Relaxed structures from a DFT study of the etch step *Al + *OH + HCl(g) → *Al-Cl + H2O(g) (HCl turning OH into H2O) on AlN(10-10), with one OH on each top Al and one H on each top N

They can include metastable forms, forms that only their symmetry keeps from distorting, and reference structures, such as a clean host or a free molecule. Many lattices were held, and may come from another functional. Learned potentials proposed many of the starting structures, and made any amorphous part.

A slab (48 Al, 1 Cl, 25 H, 48 N and 12 O atoms), relaxed in r2SCAN+rVV10 with the first 66 atoms held:
134
Lattice="10.556 0 0 -4.6852 8.7729 0 0 0 27.5" pbc="T T F"
H 3.759 1.331 6
H 6.495 2.793 6.001
H -1.322 4.256 6
H 1.415 5.717 6.001
H 4.154 7.18 6
H -3.665 8.642 6.001
O 1.744 0.235 6.521
O 4.482 1.697 6.521
O 7.219 3.159 6.521
O -0.599 4.622 6.521
O 2.139 6.083 6.521
O 4.877 7.546 6.521
H 8.129 1.276 7.295
H 0.311 2.738 7.295
H 3.049 4.2 7.295
H 5.787 5.662 7.295
H -2.032 7.125 7.295
H 0.706 8.587 7.295
Al 1.382 0.71 8.15
N 8.305 0.917 8.241
Al 4.12 2.172 8.15
N 0.487 2.38 8.241
Al 6.857 3.634 8.15
N 3.225 3.842 8.241
Al -0.961 5.096 8.15
N 5.963 5.304 8.241
Al 1.777 6.558 8.15
N -1.856 6.766 8.241
Al 4.515 8.021 8.15
N 0.882 8.228 8.241
Al 6.636 0.75 9.088
N 3.014 0.944 9.072
Al -1.182 2.212 9.088
N 5.751 2.406 9.072
Al 1.556 3.675 9.088
N 8.489 3.868 9.072
Al 4.293 5.137 9.088
N 0.671 5.33 9.072
Al -3.525 6.599 9.088
N 3.409 6.792 9.072
Al -0.787 8.061 9.088
N -4.409 8.254 9.072
Al 0 -0.001 10.861
N 6.924 0.212 10.868
Al 2.738 1.462 10.861
N -0.894 1.675 10.868
Al 5.475 2.924 10.861
N 1.844 3.137 10.868
Al -2.343 4.386 10.861
N 4.582 4.599 10.868
Al 0.395 5.848 10.861
N -3.237 6.061 10.868
Al 3.133 7.31 10.861
N -0.499 7.523 10.868
Al 5.278 0.001 11.768
N 1.645 0.212 11.762
Al 8.015 1.463 11.768
N 4.383 1.675 11.762
Al 0.197 2.925 11.768
N 7.121 3.137 11.762
Al 2.935 4.387 11.768
N -0.697 4.599 11.762
Al 5.673 5.849 11.768
N 2.041 6.061 11.762
Al -2.145 7.311 11.768
N 4.778 7.523 11.762
Al 1.366 0.731 13.553
N 8.294 0.943 13.556
Al 4.107 2.195 13.551
N 0.472 2.404 13.556
Al 6.844 3.655 13.552
N 3.212 3.868 13.552
Al -0.975 5.117 13.551
N 5.953 5.331 13.558
Al 1.766 6.581 13.55
N -1.871 6.791 13.559
Al 4.503 8.042 13.553
N 0.873 8.254 13.553
N 3.015 0.943 14.449
N 5.755 2.402 14.447
N 0.673 5.328 14.445
Al -0.773 8.046 14.442
Al 6.65 0.73 14.456
Al 9.383 2.192 14.461
Al 1.567 3.654 14.451
N -2.067 3.87 14.454
Al 4.302 5.119 14.452
Al 7.039 6.578 14.464
N 3.409 6.794 14.452
N -4.408 8.252 14.456
Al 10.54 0.02 16.24
N 6.923 0.211 16.244
Al 2.724 1.492 16.229
N 9.656 1.675 16.246
Al 5.468 2.947 16.226
N 1.84 3.141 16.234
Al 8.202 4.397 16.236
N 4.581 4.596 16.224
Al 0.395 5.864 16.221
Al 3.13 7.331 16.239
N -0.49 7.522 16.226
N -3.231 6.059 16.27
N 1.664 0.194 17.067
N 4.4 1.651 17.07
N 7.134 3.11 17.079
N -0.683 4.586 17.071
N 2.059 6.031 17.076
Al -2.13 7.318 17.101
N 4.796 7.49 17.076
Al 0.604 8.763 17.139
Al 8.025 1.438 17.182
Al 0.209 2.903 17.162
Al 2.952 4.357 17.16
Al 5.665 5.814 17.181
H 1.442 0.463 18.04
H 4.19 2.008 18.013
H 6.928 3.458 18.027
H -0.837 4.858 18.047
H 1.874 6.351 18.033
H 4.65 7.822 18.041
O 8.133 0.828 18.791
O 0.34 2.387 18.792
O 3.152 3.768 18.774
O 5.796 5.137 18.769
O -1.652 6.963 18.819
O 0.677 8.145 18.777
H -0.782 7.398 19.075
H 3.901 4.149 19.254
H 8.859 1.1 19.366
H 1.059 2.678 19.361
H 1.328 8.512 19.388
H 6.028 5.769 19.473
H -2.449 7.263 19.472
Cl -3.975 7.845 20.094

A slab (48 Al, 1 Cl, 25 H, 48 N and 12 O atoms), relaxed in r2SCAN+rVV10 with the first 66 atoms held:
134
Lattice="10.556 0 0 -4.6852 8.7729 0 0 0 27.5" pbc="T T F"
H 3.759 1.331 6
H 6.495 2.793 6.001
H -1.322 4.256 6
H 1.415 5.717 6.001
H 4.154 7.18 6
H -3.665 8.642 6.001
O 1.744 0.235 6.521
O 4.482 1.697 6.521
O 7.219 3.159 6.521
O -0.599 4.622 6.521
O 2.139 6.083 6.521
O 4.877 7.546 6.521
H 8.129 1.276 7.295
H 0.311 2.738 7.295
H 3.049 4.2 7.295
H 5.787 5.662 7.295
H -2.032 7.125 7.295
H 0.706 8.587 7.295
Al 1.382 0.71 8.15
N 8.305 0.917 8.241
Al 4.12 2.172 8.15
N 0.487 2.38 8.241
Al 6.857 3.634 8.15
N 3.225 3.842 8.241
Al -0.961 5.096 8.15
N 5.963 5.304 8.241
Al 1.777 6.558 8.15
N -1.856 6.766 8.241
Al 4.515 8.021 8.15
N 0.882 8.228 8.241
Al 6.636 0.75 9.088
N 3.014 0.944 9.072
Al -1.182 2.212 9.088
N 5.751 2.406 9.072
Al 1.556 3.675 9.088
N 8.489 3.868 9.072
Al 4.293 5.137 9.088
N 0.671 5.33 9.072
Al -3.525 6.599 9.088
N 3.409 6.792 9.072
Al -0.787 8.061 9.088
N -4.409 8.254 9.072
Al 0 -0.001 10.861
N 6.924 0.212 10.868
Al 2.738 1.462 10.861
N -0.894 1.675 10.868
Al 5.475 2.924 10.861
N 1.844 3.137 10.868
Al -2.343 4.386 10.861
N 4.582 4.599 10.868
Al 0.395 5.848 10.861
N -3.237 6.061 10.868
Al 3.133 7.31 10.861
N -0.499 7.523 10.868
Al 5.278 0.001 11.768
N 1.645 0.212 11.762
Al 8.015 1.463 11.768
N 4.383 1.675 11.762
Al 0.197 2.925 11.768
N 7.121 3.137 11.762
Al 2.935 4.387 11.768
N -0.697 4.599 11.762
Al 5.673 5.849 11.768
N 2.041 6.061 11.762
Al -2.145 7.311 11.768
N 4.778 7.523 11.762
Al 1.369 0.731 13.55
Al 4.107 2.192 13.55
Al 4.5 8.043 13.548
N 8.294 0.945 13.553
N 0.474 2.406 13.553
Al 6.845 3.657 13.551
N 3.211 3.866 13.552
Al -0.975 5.12 13.554
N 5.951 5.33 13.555
Al 1.764 6.581 13.552
N -1.867 6.794 13.565
N 0.868 8.252 13.561
N 3.018 0.936 14.446
N 5.755 2.404 14.444
Al 4.301 5.117 14.449
N 3.411 6.793 14.445
N 6.147 8.251 14.446
Al 6.649 0.732 14.453
Al -1.173 2.198 14.451
Al 1.563 3.659 14.45
N -2.067 3.873 14.457
N 0.669 5.335 14.455
Al 7.039 6.577 14.458
Al -0.772 8.038 14.471
Al 10.536 0.026 16.219
N 6.93 0.215 16.234
Al 2.729 1.49 16.216
N -0.897 1.681 16.234
Al 5.464 2.942 16.222
N 1.838 3.134 16.226
Al -2.351 4.406 16.243
N 4.581 4.593 16.224
Al 0.398 5.86 16.245
Al 3.124 7.329 16.227
N 7.313 6.061 16.257
N -0.499 7.518 16.287
N 1.65 0.206 17.053
N 4.396 1.647 17.06
N 7.132 3.111 17.076
N -0.681 4.574 17.085
N 2.077 6.024 17.061
Al -2.164 7.317 17.144
N 4.796 7.501 17.07
Al 8.028 1.444 17.154
Al 0.212 2.899 17.155
Al 2.948 4.346 17.152
Al 5.659 5.817 17.164
Al 0.619 8.768 17.181
H 1.456 0.552 18.002
H 4.186 2.011 18.001
H 6.921 3.444 18.026
H 1.898 6.276 18.04
H 4.591 7.848 18.017
H -0.769 4.871 18.065
O 3.136 3.689 18.744
O 8.25 0.886 18.785
O 0.398 2.329 18.783
O 5.737 5.188 18.779
O 0.964 8.342 18.827
H 1.769 8.74 19.195
H 8.977 1.281 19.284
H 1.111 2.747 19.284
H 3.77 4.136 19.317
Cl -2.102 6.886 19.26
H 6.318 5.618 19.413
H 0.709 6.766 19.643
O 0.863 5.802 19.752
H 0.361 5.544 20.53

A slab (48 Al, 1 Cl, 25 H, 48 N and 12 O atoms), relaxed in r2SCAN+rVV10 with the first 66 atoms held:
134
Lattice="10.556 0 0 -4.6852 8.7729 0 0 0 27.5" pbc="T T F"
H 3.759 1.331 6
H 6.495 2.793 6.001
H -1.322 4.256 6
H 1.415 5.717 6.001
H 4.154 7.18 6
H -3.665 8.642 6.001
O 1.744 0.235 6.521
O 4.482 1.697 6.521
O 7.219 3.159 6.521
O -0.599 4.622 6.521
O 2.139 6.083 6.521
O 4.877 7.546 6.521
H 8.129 1.276 7.295
H 0.311 2.738 7.295
H 3.049 4.2 7.295
H 5.787 5.662 7.295
H -2.032 7.125 7.295
H 0.706 8.587 7.295
Al 1.382 0.71 8.15
N 8.305 0.917 8.241
Al 4.12 2.172 8.15
N 0.487 2.38 8.241
Al 6.857 3.634 8.15
N 3.225 3.842 8.241
Al -0.961 5.096 8.15
N 5.963 5.304 8.241
Al 1.777 6.558 8.15
N -1.856 6.766 8.241
Al 4.515 8.021 8.15
N 0.882 8.228 8.241
Al 6.636 0.75 9.088
N 3.014 0.944 9.072
Al -1.182 2.212 9.088
N 5.751 2.406 9.072
Al 1.556 3.675 9.088
N 8.489 3.868 9.072
Al 4.293 5.137 9.088
N 0.671 5.33 9.072
Al -3.525 6.599 9.088
N 3.409 6.792 9.072
Al -0.787 8.061 9.088
N -4.409 8.254 9.072
Al 0 -0.001 10.861
N 6.924 0.212 10.868
Al 2.738 1.462 10.861
N -0.894 1.675 10.868
Al 5.475 2.924 10.861
N 1.844 3.137 10.868
Al -2.343 4.386 10.861
N 4.582 4.599 10.868
Al 0.395 5.848 10.861
N -3.237 6.061 10.868
Al 3.133 7.31 10.861
N -0.499 7.523 10.868
Al 5.278 0.001 11.768
N 1.645 0.212 11.762
Al 8.015 1.463 11.768
N 4.383 1.675 11.762
Al 0.197 2.925 11.768
N 7.121 3.137 11.762
Al 2.935 4.387 11.768
N -0.697 4.599 11.762
Al 5.673 5.849 11.768
N 2.041 6.061 11.762
Al -2.145 7.311 11.768
N 4.778 7.523 11.762
Al 1.369 0.731 13.55
Al 4.107 2.192 13.549
Al 4.5 8.043 13.548
N 8.294 0.945 13.554
N 0.474 2.405 13.553
Al 6.845 3.657 13.552
N 3.211 3.866 13.552
Al -0.975 5.12 13.554
N 5.952 5.33 13.555
Al 1.764 6.581 13.552
N -1.868 6.794 13.565
N 0.868 8.252 13.561
N 3.019 0.936 14.446
N 5.755 2.404 14.443
Al 4.302 5.117 14.449
N 3.411 6.793 14.445
N 6.147 8.252 14.446
Al 6.649 0.732 14.453
Al -1.173 2.198 14.452
Al 1.563 3.659 14.45
N -2.067 3.873 14.458
N 0.668 5.336 14.454
Al 7.039 6.577 14.458
Al -0.772 8.038 14.471
Al 10.536 0.027 16.219
N 6.93 0.215 16.235
Al 2.729 1.491 16.216
N -0.897 1.681 16.236
Al 5.464 2.942 16.222
N 1.838 3.134 16.225
Al -2.351 4.406 16.244
N 4.58 4.593 16.223
Al 0.398 5.86 16.246
Al 3.125 7.33 16.229
N 7.313 6.061 16.258
N -0.5 7.517 16.287
N 1.65 0.207 17.052
N 4.396 1.647 17.06
N 7.132 3.111 17.076
N -0.681 4.575 17.085
N 2.077 6.023 17.061
Al -2.165 7.318 17.145
N 4.797 7.501 17.072
Al 8.028 1.445 17.155
Al 0.212 2.9 17.157
Al 2.948 4.346 17.152
Al 5.658 5.817 17.164
Al 0.619 8.768 17.18
H 1.455 0.554 18.001
H 4.187 2.011 18.001
H 6.919 3.445 18.025
H 1.898 6.275 18.04
H 4.593 7.849 18.019
H -0.765 4.874 18.066
O 3.134 3.688 18.743
O 8.245 0.888 18.787
O 0.399 2.332 18.785
O 5.728 5.185 18.779
O 0.963 8.339 18.826
H 1.767 8.737 19.195
H 8.97 1.283 19.289
H 1.113 2.751 19.284
H 3.767 4.135 19.317
Cl -2.122 6.893 19.262
H 6.304 5.616 19.418
H 0.7 6.767 19.628
O 0.834 5.8 19.745
H 0.299 5.556 20.505

A slab (48 Al, 1 Cl, 23 H, 48 N and 11 O atoms), relaxed in r2SCAN+rVV10 with the first 66 atoms held:
131
Lattice="10.556 0 0 -4.6852 8.7729 0 0 0 27.5" pbc="T T F"
H 3.759 1.331 6
H 6.495 2.793 6.001
H -1.322 4.256 6
H 1.415 5.717 6.001
H 4.154 7.18 6
H -3.665 8.642 6.001
O 1.744 0.235 6.521
O 4.482 1.697 6.521
O 7.219 3.159 6.521
O -0.599 4.622 6.521
O 2.139 6.083 6.521
O 4.877 7.546 6.521
H 8.129 1.276 7.295
H 0.311 2.738 7.295
H 3.049 4.2 7.295
H 5.787 5.662 7.295
H -2.032 7.125 7.295
H 0.706 8.587 7.295
Al 1.382 0.71 8.15
N 8.305 0.917 8.241
Al 4.12 2.172 8.15
N 0.487 2.38 8.241
Al 6.857 3.634 8.15
N 3.225 3.842 8.241
Al -0.961 5.096 8.15
N 5.963 5.304 8.241
Al 1.777 6.558 8.15
N -1.856 6.766 8.241
Al 4.515 8.021 8.15
N 0.882 8.228 8.241
Al 6.636 0.75 9.088
N 3.014 0.944 9.072
Al -1.182 2.212 9.088
N 5.751 2.406 9.072
Al 1.556 3.675 9.088
N 8.489 3.868 9.072
Al 4.293 5.137 9.088
N 0.671 5.33 9.072
Al -3.525 6.599 9.088
N 3.409 6.792 9.072
Al -0.787 8.061 9.088
N -4.409 8.254 9.072
Al 0 -0.001 10.861
N 6.924 0.212 10.868
Al 2.738 1.462 10.861
N -0.894 1.675 10.868
Al 5.475 2.924 10.861
N 1.844 3.137 10.868
Al -2.343 4.386 10.861
N 4.582 4.599 10.868
Al 0.395 5.848 10.861
N -3.237 6.061 10.868
Al 3.133 7.31 10.861
N -0.499 7.523 10.868
Al 5.278 0.001 11.768
N 1.645 0.212 11.762
Al 8.015 1.463 11.768
N 4.383 1.675 11.762
Al 0.197 2.925 11.768
N 7.121 3.137 11.762
Al 2.935 4.387 11.768
N -0.697 4.599 11.762
Al 5.673 5.849 11.768
N 2.041 6.061 11.762
Al -2.145 7.311 11.768
N 4.778 7.523 11.762
Al 1.368 0.731 13.55
N 8.293 0.943 13.556
Al 4.109 2.193 13.551
N 0.476 2.407 13.551
Al 6.842 3.654 13.552
N 3.214 3.867 13.552
Al -0.975 5.12 13.551
N 5.95 5.328 13.557
Al 1.765 6.581 13.552
N -1.87 6.792 13.559
Al 4.501 8.042 13.55
N 0.871 8.255 13.561
N 3.016 0.941 14.447
Al -1.171 2.198 14.448
Al 1.567 3.658 14.448
N -4.406 8.249 14.448
Al 6.652 0.731 14.467
N 5.754 2.403 14.453
N -2.068 3.872 14.452
Al 4.302 5.116 14.455
N 0.67 5.332 14.451
Al 7.039 6.575 14.458
N 3.41 6.792 14.45
Al -0.776 8.042 14.455
Al 10.534 0.026 16.221
Al 2.73 1.49 16.221
N -0.887 1.685 16.221
Al 5.466 2.938 16.234
N 1.849 3.142 16.226
Al 8.201 4.395 16.237
N 4.578 4.592 16.235
Al 0.39 5.868 16.233
Al 3.125 7.33 16.233
N -0.509 7.519 16.249
N 6.932 0.215 16.257
N 7.313 6.055 16.26
N 1.652 0.199 17.063
N 4.395 1.642 17.077
Al 0.219 2.897 17.145
N 7.135 3.103 17.084
N -0.68 4.571 17.076
N 2.058 6.035 17.075
Al -2.154 7.312 17.127
N 4.797 7.499 17.075
Al 8.048 1.438 17.187
Al 2.943 4.364 17.16
Al 5.659 5.821 17.17
Al 0.612 8.751 17.179
H 1.453 0.551 18.009
H 4.195 2.002 18.02
H 6.934 3.441 18.034
H -0.833 4.856 18.049
H 1.872 6.406 18.018
H 4.587 7.876 18.013
O 8.458 0.936 18.781
O 0.472 2.365 18.776
O 3.116 3.767 18.781
O 5.743 5.186 18.784
O 0.985 8.205 18.763
H 9.22 1.359 19.198
H 1.214 2.764 19.25
Cl -1.971 6.825 19.238
H 3.833 4.168 19.29
H 6.294 5.611 19.447
H 0.333 8.049 19.447

A slab (48 Al, 1 Cl, 23 H, 48 N and 11 O atoms), relaxed in r2SCAN+rVV10 with the first 66 atoms held:
131
Lattice="10.556 0 0 -4.6852 8.7729 0 0 0 27.5" pbc="T T F"
H 3.759 1.331 6
H 6.495 2.793 6.001
H -1.322 4.256 6
H 1.415 5.717 6.001
H 4.154 7.18 6
H -3.665 8.642 6.001
O 1.744 0.235 6.521
O 4.482 1.697 6.521
O 7.219 3.159 6.521
O -0.599 4.622 6.521
O 2.139 6.083 6.521
O 4.877 7.546 6.521
H 8.129 1.276 7.295
H 0.311 2.738 7.295
H 3.049 4.2 7.295
H 5.787 5.662 7.295
H -2.032 7.125 7.295
H 0.706 8.587 7.295
Al 1.382 0.71 8.15
N 8.305 0.917 8.241
Al 4.12 2.172 8.15
N 0.487 2.38 8.241
Al 6.857 3.634 8.15
N 3.225 3.842 8.241
Al -0.961 5.096 8.15
N 5.963 5.304 8.241
Al 1.777 6.558 8.15
N -1.856 6.766 8.241
Al 4.515 8.021 8.15
N 0.882 8.228 8.241
Al 6.636 0.75 9.088
N 3.014 0.944 9.072
Al -1.182 2.212 9.088
N 5.751 2.406 9.072
Al 1.556 3.675 9.088
N 8.489 3.868 9.072
Al 4.293 5.137 9.088
N 0.671 5.33 9.072
Al -3.525 6.599 9.088
N 3.409 6.792 9.072
Al -0.787 8.061 9.088
N -4.409 8.254 9.072
Al 0 -0.001 10.861
N 6.924 0.212 10.868
Al 2.738 1.462 10.861
N -0.894 1.675 10.868
Al 5.475 2.924 10.861
N 1.844 3.137 10.868
Al -2.343 4.386 10.861
N 4.582 4.599 10.868
Al 0.395 5.848 10.861
N -3.237 6.061 10.868
Al 3.133 7.31 10.861
N -0.499 7.523 10.868
Al 5.278 0.001 11.768
N 1.645 0.212 11.762
Al 8.015 1.463 11.768
N 4.383 1.675 11.762
Al 0.197 2.925 11.768
N 7.121 3.137 11.762
Al 2.935 4.387 11.768
N -0.697 4.599 11.762
Al 5.673 5.849 11.768
N 2.041 6.061 11.762
Al -2.145 7.311 11.768
N 4.778 7.523 11.762
Al 4.501 8.042 13.549
Al 1.37 0.731 13.551
N 8.295 0.945 13.551
Al 4.106 2.193 13.551
N 0.476 2.406 13.554
Al 6.843 3.656 13.551
N 3.211 3.866 13.553
Al -0.975 5.12 13.552
N 5.951 5.33 13.557
Al 1.764 6.581 13.552
N -1.867 6.794 13.563
N 0.869 8.253 13.559
N 5.752 2.406 14.447
N 3.411 6.791 14.446
N -4.407 8.252 14.449
Al 6.65 0.735 14.451
N 3.017 0.94 14.451
Al -1.171 2.196 14.45
Al 1.566 3.657 14.453
N -2.067 3.871 14.452
Al 4.301 5.116 14.453
N 0.67 5.332 14.453
Al 7.04 6.578 14.458
Al -0.772 8.041 14.467
Al 10.539 0.023 16.223
N 6.935 0.22 16.226
Al 2.732 1.488 16.227
N -0.892 1.679 16.232
Al 5.463 2.941 16.228
N 1.844 3.138 16.233
Al 8.203 4.403 16.234
N 4.575 4.594 16.233
Al 0.392 5.866 16.237
Al 3.122 7.333 16.225
N 7.315 6.06 16.257
N -0.499 7.522 16.272
N 1.654 0.197 17.068
N 4.4 1.644 17.076
N 7.134 3.11 17.074
N -0.68 4.57 17.077
N 2.06 6.036 17.074
Al -2.15 7.309 17.149
N 4.794 7.499 17.072
Al 8.032 1.442 17.155
Al 0.214 2.896 17.153
Al 2.941 4.363 17.163
Al 5.662 5.818 17.167
Al 0.629 8.758 17.183
H 1.456 0.546 18.015
H 4.198 1.993 18.023
H 6.929 3.443 18.025
H -0.839 4.866 18.046
H 1.864 6.403 18.017
H 4.588 7.851 18.016
O 8.277 0.894 18.783
O 0.405 2.334 18.782
O 3.103 3.764 18.782
O 5.741 5.191 18.783
O 1 8.238 18.781
Cl -1.981 6.79 19.234
H 1.755 8.655 19.217
H 9.003 1.296 19.276
H 1.124 2.724 19.295
H 3.81 4.159 19.306
H 6.339 5.599 19.417
